Relaxed structures from a DFT study of Ru(EtCp)2 adsorbed on bare monoclinic ZrO2(-111)

They can include metastable forms and reference structures, such as a clean host or a free molecule. Learned potentials proposed many of the starting structures, and made any amorphous part.

A slab (C14H18O72RuZr36), relaxed in r2SCAN+rVV10 with the first 36 atoms held:
141
Lattice="11.9703 0 0 -4.9808 11.1149 0 0 0 33" pbc="T T F"
O 8.003 3.232 5
O 2.352 6.937 5
O -3.298 10.642 5
O 10.682 0.442 5.446
O 5.032 4.147 5.446
O -0.619 7.852 5.446
O 4.436 0.532 5.537
O -1.214 4.237 5.537
O 5.106 7.942 5.537
O 8.232 0.659 5.926
Zr 9.528 2.347 5.899
O 2.582 4.364 5.926
Zr 3.877 6.052 5.899
O -3.069 8.069 5.926
Zr -1.773 9.757 5.899
O 1.8 2.027 6.142
O 8.12 5.732 6.142
O 2.47 9.437 6.142
Zr 3.832 2.599 6.155
Zr -1.819 6.304 6.155
Zr 4.501 10.009 6.155
Zr 6.307 0.128 6.431
Zr 0.589 0.353 6.428
Zr 0.657 3.833 6.431
Zr 6.909 4.058 6.428
Zr 6.976 7.538 6.431
Zr 1.258 7.763 6.428
O 5.876 2.143 6.948
O 0.226 5.848 6.948
O 6.546 9.553 6.948
O -0.562 2.257 7.149
O 5.758 5.962 7.149
O 0.108 9.667 7.149
O 8.593 3.098 7.498
O 2.943 6.803 7.498
O -2.708 10.508 7.498
O 3.774 2.963 8.14
O -1.874 6.661 8.132
O 4.446 10.367 8.138
O 6.694 0.216 8.51
O 1.048 3.92 8.513
O 7.359 7.626 8.507
O 0.243 0.305 8.737
O 6.559 4.007 8.739
O 0.911 7.711 8.74
Zr 5.541 2.07 9.047
Zr -0.101 5.77 9.049
Zr 6.208 9.477 9.049
O 4.249 0.472 9.191
O -1.396 4.173 9.201
O 4.915 7.883 9.202
Zr -0.278 2.292 9.293
Zr 6.042 5.997 9.29
Zr 0.392 9.702 9.288
Zr 8.62 3.607 9.518
Zr 2.963 7.308 9.525
Zr -2.682 11.021 9.514
O 9.739 1.719 9.601
O 4.094 5.428 9.616
O -1.558 9.133 9.611
Zr -2.856 7.537 9.744
Zr 8.449 0.127 9.755
Zr 2.797 3.837 9.77
O 1.78 1.895 10.077
O 8.102 5.593 10.064
O 2.449 9.301 10.068
O 7.298 1.979 10.298
O 1.65 5.683 10.311
O -4.004 9.392 10.291
O -1.107 6.636 10.643
O 4.559 2.932 10.669
O 5.237 10.351 10.671
O -0.265 2.781 11.32
O 6.1 6.548 11.3
O 0.431 10.246 11.304
O 8.919 3.638 11.659
O 3.247 7.362 11.676
O -2.394 11.052 11.653
O -3.182 7.469 11.846
O 8.12 0.052 11.857
O 2.451 3.759 11.879
Zr 1.442 1.835 12.367
Zr 7.694 2.063 12.378
Zr 7.759 5.549 12.372
Zr 2.051 5.776 12.418
Zr 2.11 9.251 12.366
Zr -3.613 9.478 12.371
Zr 4.526 3.297 12.646
O 6.559 3.868 12.646
Zr -1.15 7.008 12.613
O 0.864 7.59 12.559
O 0.227 0.172 12.669
Zr 5.186 10.711 12.653
O 0.091 5.242 12.848
O 5.779 1.532 12.922
Zr -1.183 3.558 12.917
Zr 5.145 7.257 12.903
O 6.443 8.956 12.906
Zr -0.51 10.959 12.906
O 4.027 5.354 13.118
O 9.553 1.659 13.294
O -1.747 9.075 13.273
O 3.31 1.737 13.359
O -2.348 5.469 13.356
O 3.986 9.171 13.364
O 0.359 2.671 13.816
O 6.669 6.364 13.812
O 1.001 10.043 13.812
H 1.592 4.166 14.82
H 0.775 6.787 14.955
H 5.074 3.85 15.156
C 2.145 5.004 15.243
C 1.713 6.384 15.299
H -0.775 4.641 15.532
H 3.721 2.83 15.701
H 9.987 3.328 15.667
C 4.306 3.721 15.944
C 3.42 4.923 15.898
C 2.718 7.137 15.987
C -1.431 4.098 16.217
H 2.681 8.198 16.179
C 3.762 6.236 16.351
H 9.804 4.808 16.599
H 0.038 2.683 16.885
H 4.668 6.502 16.873
H 5.682 2.636 17.216
C -0.61 3.448 17.323
C 5.053 3.526 17.259
Ru 1.874 5.575 17.291
H 5.695 4.38 17.479
H -1.283 2.928 18.016
H -0.846 6.362 17.969
H 4.345 3.416 18.082
C 0.238 4.404 18.107
C -0.013 5.794 18.354
H 1.907 3.092 18.809
C 1.453 4.071 18.794
C 1.038 6.31 19.172
C 1.947 5.243 19.444
H 1.126 7.327 19.52
H 2.843 5.309 20.042

A slab (C14H18O72RuZr36), relaxed in r2SCAN+rVV10 with the first 36 atoms held:
141
Lattice="11.9703 0 0 -4.9808 11.1149 0 0 0 33" pbc="T T F"
O 8.003 3.232 5
O 2.352 6.937 5
O -3.298 10.642 5
O 10.682 0.442 5.446
O 5.032 4.147 5.446
O -0.619 7.852 5.446
O 4.436 0.532 5.537
O -1.214 4.237 5.537
O 5.106 7.942 5.537
O 8.232 0.659 5.926
Zr 9.528 2.347 5.899
O 2.582 4.364 5.926
Zr 3.877 6.052 5.899
O -3.069 8.069 5.926
Zr -1.773 9.757 5.899
O 1.8 2.027 6.142
O 8.12 5.732 6.142
O 2.47 9.437 6.142
Zr 3.832 2.599 6.155
Zr -1.819 6.304 6.155
Zr 4.501 10.009 6.155
Zr 6.307 0.128 6.431
Zr 0.589 0.353 6.428
Zr 0.657 3.833 6.431
Zr 6.909 4.058 6.428
Zr 6.976 7.538 6.431
Zr 1.258 7.763 6.428
O 5.876 2.143 6.948
O 0.226 5.848 6.948
O 6.546 9.553 6.948
O -0.562 2.257 7.149
O 5.758 5.962 7.149
O 0.108 9.667 7.149
O 8.593 3.098 7.498
O 2.943 6.803 7.498
O -2.708 10.508 7.498
O 3.773 2.953 8.132
O -1.876 6.656 8.139
O 4.443 10.372 8.14
O 6.697 0.214 8.513
O 1.038 3.921 8.508
O 7.363 7.623 8.511
O 0.24 0.303 8.739
O 6.561 4.006 8.737
O 0.913 7.714 8.736
Zr 5.55 2.066 9.05
Zr -0.111 5.771 9.049
Zr 6.207 9.482 9.05
O 4.257 0.469 9.214
O -1.403 4.177 9.209
O 4.92 7.882 9.197
Zr -0.278 2.292 9.293
Zr 6.042 5.995 9.287
Zr 0.393 9.698 9.292
Zr 8.614 3.599 9.523
Zr 2.968 7.317 9.516
Zr -2.682 11.017 9.516
O 9.745 1.722 9.614
O 4.089 5.431 9.604
O -1.564 9.128 9.591
Zr 2.795 3.835 9.743
Zr 8.448 0.13 9.773
Zr -2.851 7.536 9.754
O 1.78 1.89 10.067
O 8.099 5.59 10.072
O 2.451 9.305 10.077
O 7.303 1.98 10.307
O 1.645 5.687 10.295
O -4.001 9.388 10.293
O 4.546 2.95 10.636
O -1.078 6.652 10.671
O 5.226 10.343 10.671
O -0.231 2.832 11.309
O 6.073 6.519 11.307
O 0.396 10.15 11.322
O 8.893 3.646 11.682
O 3.252 7.348 11.655
O -2.38 11.049 11.657
O 2.466 3.759 11.849
O 8.102 0.051 11.88
O -3.184 7.458 11.852
Zr 1.44 1.84 12.369
Zr 7.698 2.068 12.421
Zr 7.756 5.54 12.363
Zr 2.035 5.773 12.375
Zr 2.107 9.246 12.38
Zr -3.611 9.469 12.372
O 0.237 0.163 12.612
Zr 4.497 3.298 12.609
O 6.513 3.877 12.604
Zr -1.136 7.004 12.653
O 0.899 7.575 12.697
Zr 5.192 10.709 12.658
O 5.721 1.518 12.759
Zr -1.181 3.544 12.914
O 0.118 5.24 12.904
Zr 5.138 7.251 12.908
O 6.446 8.937 12.905
Zr -0.52 10.96 12.904
O 9.655 1.635 13.16
O 3.899 5.371 13.274
O -1.754 9.064 13.292
O 3.305 1.76 13.372
O -2.336 5.468 13.36
O 3.979 9.144 13.369
O 0.345 2.645 13.818
O 6.657 6.345 13.812
O 1.024 10.1 13.819
H 6.378 2.475 14.755
H 11.421 0.556 15.066
H 5.332 10.241 15.148
C 7.361 2.371 15.181
H 7.533 0.145 15.433
H 8.041 4.502 15.422
C 7.947 1.129 15.617
C 8.223 3.45 15.588
C 5.99 10.914 15.714
H 5.054 0.748 15.794
H 6.788 10.283 16.111
C 9.171 1.44 16.289
C 9.338 2.862 16.258
H -1.309 10.861 16.27
H 3.635 1.487 16.548
C 4.281 0.608 16.553
H 10.173 3.396 16.689
C 10.159 0.459 16.831
Ru 7.472 2.359 17.326
H 4.66 10.806 17.41
H 10.831 0.979 17.519
H 4.756 3.346 17.647
C 4.931 0.375 17.915
H 0.558 10.582 17.878
C 5.564 2.907 18.211
C 5.791 1.503 18.397
H 4.148 0.191 18.662
C 6.6 3.63 18.876
H 6.705 4.703 18.903
C 6.978 1.375 19.193
H 7.417 0.442 19.512
C 7.478 2.682 19.483
H 8.359 2.912 20.062

A slab (C14H18O72RuZr36), relaxed in r2SCAN+rVV10 with the first 36 atoms held:
141
Lattice="11.9703 0 0 -4.9808 11.1149 0 0 0 33" pbc="T T F"
O 8.003 3.232 5
O 2.352 6.937 5
O -3.298 10.642 5
O 10.682 0.442 5.446
O 5.032 4.147 5.446
O -0.619 7.852 5.446
O 4.436 0.532 5.537
O -1.214 4.237 5.537
O 5.106 7.942 5.537
O 8.232 0.659 5.926
Zr 9.528 2.347 5.899
O 2.582 4.364 5.926
Zr 3.877 6.052 5.899
O -3.069 8.069 5.926
Zr -1.773 9.757 5.899
O 1.8 2.027 6.142
O 8.12 5.732 6.142
O 2.47 9.437 6.142
Zr 3.832 2.599 6.155
Zr -1.819 6.304 6.155
Zr 4.501 10.009 6.155
Zr 6.307 0.128 6.431
Zr 0.589 0.353 6.428
Zr 0.657 3.833 6.431
Zr 6.909 4.058 6.428
Zr 6.976 7.538 6.431
Zr 1.258 7.763 6.428
O 5.876 2.143 6.948
O 0.226 5.848 6.948
O 6.546 9.553 6.948
O -0.562 2.257 7.149
O 5.758 5.962 7.149
O 0.108 9.667 7.149
O 8.593 3.098 7.498
O 2.943 6.803 7.498
O -2.708 10.508 7.498
O 3.778 2.957 8.139
O -1.872 6.674 8.138
O 4.445 10.376 8.131
O 6.691 0.218 8.509
O 1.046 3.922 8.509
O 7.364 7.623 8.511
O 0.24 0.304 8.739
O 6.565 4.01 8.738
O 0.911 7.714 8.738
Zr -0.111 5.775 9.048
Zr 5.542 2.067 9.05
Zr 6.213 9.48 9.054
O 4.248 0.473 9.204
O -1.407 4.182 9.17
O 4.922 7.878 9.195
Zr -0.279 2.293 9.285
Zr 6.045 5.997 9.287
Zr 0.393 9.704 9.29
Zr 8.62 3.616 9.515
Zr 2.969 7.315 9.514
Zr -2.686 11.009 9.525
O 9.748 1.729 9.628
O 4.089 5.426 9.599
O -1.551 9.132 9.615
Zr 8.451 0.129 9.751
Zr 2.802 3.837 9.751
Zr -2.854 7.544 9.762
O 1.784 1.889 10.067
O 8.104 5.604 10.075
O 2.448 9.304 10.067
O 7.298 1.984 10.3
O 1.647 5.685 10.297
O -3.994 9.388 10.29
O 5.187 10.324 10.643
O 4.57 2.941 10.674
O -1.092 6.634 10.673
O -0.22 2.904 11.282
O 6.063 6.487 11.31
O 0.436 10.24 11.311
O 8.911 3.656 11.658
O 3.265 7.346 11.652
O -2.375 11.049 11.682
O 8.127 0.062 11.865
O 2.473 3.761 11.853
O -3.189 7.485 11.869
Zr 1.442 1.85 12.328
O 0.173 0.212 12.377
Zr 7.692 2.077 12.377
Zr 7.757 5.558 12.378
Zr 2.04 5.772 12.375
Zr 2.123 9.251 12.363
Zr -3.62 9.492 12.405
Zr -1.128 7.022 12.649
O 0.901 7.583 12.628
Zr 5.183 10.72 12.631
Zr 4.514 3.305 12.654
O 6.549 3.882 12.673
O 6.407 8.957 12.778
O 5.773 1.548 12.928
Zr -1.177 3.572 12.89
Zr 5.136 7.273 12.896
Zr -0.491 10.959 12.922
O 0.132 5.253 12.951
O 9.555 1.689 13.279
O 3.902 5.368 13.282
O -1.686 9.054 13.259
O 3.306 1.761 13.364
O -2.335 5.471 13.363
O 3.981 9.152 13.364
O 0.323 2.612 13.788
O 6.665 6.396 13.809
O 1.045 10.065 13.808
H -3.178 10.979 14.631
C -4.014 10.418 15.035
H 11.37 0.897 15.149
H -3.188 8.353 15.41
C 6.674 10.988 15.359
C -4 9.057 15.509
H 5.022 0.807 15.685
H 3.808 9.95 15.691
H -1.236 10.672 15.72
C 5.899 9.988 16.039
C 6.705 8.805 16.118
C 4.338 0.249 16.329
H 2.924 1.87 16.416
C 4.492 10.163 16.522
H 6.411 7.862 16.552
H 9.328 0.101 16.781
H -0.024 10.743 16.979
C 3.435 1.195 17.11
Ru -4.214 10.441 17.157
H 4.181 8.217 17.438
C 4.133 9.275 17.706
H 4.055 1.83 17.755
C 2.401 0.515 17.956
H 3.118 9.48 18.047
H 0.806 2.074 18.084
C 1.153 1.089 18.36
H -1.717 9.606 18.392
H 4.822 9.44 18.538
C -2.525 10.311 18.517
C 0.443 0.136 19.154
C -3.729 10.077 19.251
H 11.446 0.282 19.608
H -3.979 9.175 19.787

A slab (C14H18O72RuZr36), relaxed in r2SCAN+rVV10 with the first 36 atoms held:
141
Lattice="11.9703 0 0 -4.9808 11.1149 0 0 0 33" pbc="T T F"
O 8.003 3.232 5
O 2.352 6.937 5
O -3.298 10.642 5
O 10.682 0.442 5.446
O 5.032 4.147 5.446
O -0.619 7.852 5.446
O 4.436 0.532 5.537
O -1.214 4.237 5.537
O 5.106 7.942 5.537
O 8.232 0.659 5.926
Zr 9.528 2.347 5.899
O 2.582 4.364 5.926
Zr 3.877 6.052 5.899
O -3.069 8.069 5.926
Zr -1.773 9.757 5.899
O 1.8 2.027 6.142
O 8.12 5.732 6.142
O 2.47 9.437 6.142
Zr 3.832 2.599 6.155
Zr -1.819 6.304 6.155
Zr 4.501 10.009 6.155
Zr 6.307 0.128 6.431
Zr 0.589 0.353 6.428
Zr 0.657 3.833 6.431
Zr 6.909 4.058 6.428
Zr 6.976 7.538 6.431
Zr 1.258 7.763 6.428
O 5.876 2.143 6.948
O 0.226 5.848 6.948
O 6.546 9.553 6.948
O -0.562 2.257 7.149
O 5.758 5.962 7.149
O 0.108 9.667 7.149
O 8.593 3.098 7.498
O 2.943 6.803 7.498
O -2.708 10.508 7.498
O 3.773 2.946 8.14
O -1.873 6.661 8.136
O 4.44 10.363 8.143
O 6.698 0.214 8.513
O 1.043 3.917 8.509
O 7.357 7.626 8.512
O 0.241 0.305 8.734
O 6.559 4.004 8.738
O 0.913 7.712 8.74
Zr 5.545 2.064 9.05
Zr -0.108 5.771 9.049
Zr 6.202 9.485 9.059
O 4.255 0.471 9.207
O -1.401 4.179 9.201
O 4.921 7.88 9.225
Zr -0.28 2.288 9.287
Zr 6.041 5.994 9.289
Zr 0.396 9.701 9.29
Zr 8.616 3.612 9.514
Zr 2.965 7.306 9.52
Zr -2.681 11.018 9.513
O 9.737 1.73 9.604
O 4.081 5.42 9.587
O -1.555 9.129 9.603
Zr -2.852 7.535 9.75
Zr 8.461 0.123 9.778
Zr 2.798 3.826 9.758
O 1.777 1.887 10.074
O 8.096 5.604 10.059
O 2.448 9.3 10.084
O 7.297 1.974 10.305
O 1.641 5.674 10.299
O -3.994 9.393 10.281
O 4.57 2.946 10.674
O -1.087 6.642 10.67
O 5.235 10.373 10.675
O -0.247 2.808 11.307
O 6.04 6.438 11.321
O 0.411 10.202 11.316
O 8.883 3.666 11.647
O 3.241 7.325 11.653
O -2.394 11.05 11.657
O -3.192 7.456 11.85
O 8.118 0.047 11.892
O 2.461 3.748 11.861
Zr 1.425 1.834 12.38
Zr 7.681 2.075 12.377
Zr 7.744 5.545 12.379
Zr 2.027 5.76 12.38
Zr 2.097 9.237 12.373
Zr -3.622 9.475 12.357
O 0.229 0.152 12.668
Zr 4.505 3.293 12.658
O 6.541 3.865 12.712
Zr -1.147 7.002 12.651
O 0.883 7.572 12.667
Zr 5.173 10.686 12.705
O 6.408 8.913 12.758
O 5.75 1.526 12.889
Zr -1.202 3.554 12.891
O 0.107 5.239 12.901
Zr 5.123 7.246 12.91
Zr -0.521 10.956 12.911
O 9.559 1.716 13.234
O 3.89 5.354 13.292
O -1.761 9.065 13.281
O 3.965 9.119 13.342
O 3.298 1.75 13.373
O -2.345 5.456 13.366
O 0.312 2.646 13.816
O 6.665 6.389 13.816
O 1.001 10.064 13.816
H 7.626 0.422 14.931
H 11.048 0.795 15.001
H 7.464 9.606 15.387
C 5.671 10.98 15.399
C 6.431 9.78 15.652
H 8.568 1.646 15.798
C 8.174 0.628 15.864
C 4.343 10.788 15.95
H 1.463 0.875 15.971
H 2.365 2.378 16.09
C 5.579 8.848 16.312
C 4.307 9.469 16.499
H 5.857 7.85 16.617
C 1.903 1.584 16.676
H 6.395 1.262 16.916
C 7.18 0.51 17.012
H 0.114 2.727 17.013
H 3.45 9.012 16.969
H 1.716 10.646 17.009
H 2.688 1.069 17.235
Ru 5.841 10.659 17.526
C 0.832 2.148 17.602
H 7.679 0.646 17.973
H 1.294 2.852 18.305
C 0.084 1.115 18.388
H -3.43 10.552 18.62
H 10.066 2.09 18.716
C -4.408 10.957 18.829
C 10.71 1.238 18.875
C 10.375 0.053 19.599
C 6.53 10.301 19.565
H 6.597 9.325 20.02
H 4.454 10.962 20.086

The free adsorbate (C14H18Ru), relaxed in r2SCAN+rVV10:
33
C14H18Ru
Ru -0.044 0.907 0.219
C 1.911 1.26 -0.671
C 1.58 -0.128 -0.797
C 2.385 -1.28 -0.289
C 3.455 -1.716 -1.293
C 0.394 -0.208 -1.598
C -0.007 1.118 -1.949
C 0.934 2.027 -1.376
H 2.758 1.654 -0.129
H 2.856 -1.002 0.657
H 1.717 -2.118 -0.073
H 3.001 -2.016 -2.238
H 4.034 -2.558 -0.91
H 4.145 -0.896 -1.503
H -0.102 -1.122 -1.887
H -0.864 1.386 -2.547
H 0.91 3.102 -1.462
C -1.999 1.347 1.078
C -1.657 -0.014 1.369
C -2.435 -1.24 1.007
C -3.234 -1.112 -0.284
C -0.459 0.014 2.156
C -0.068 1.374 2.345
C -1.022 2.2 1.676
H -2.85 1.674 0.501
H -1.741 -2.082 0.934
H -3.117 -1.479 1.832
H -2.579 -0.845 -1.115
H -3.999 -0.338 -0.201
H -3.738 -2.049 -0.524
H 0.053 -0.855 2.542
H 0.793 1.718 2.897
H -1.008 3.278 1.632
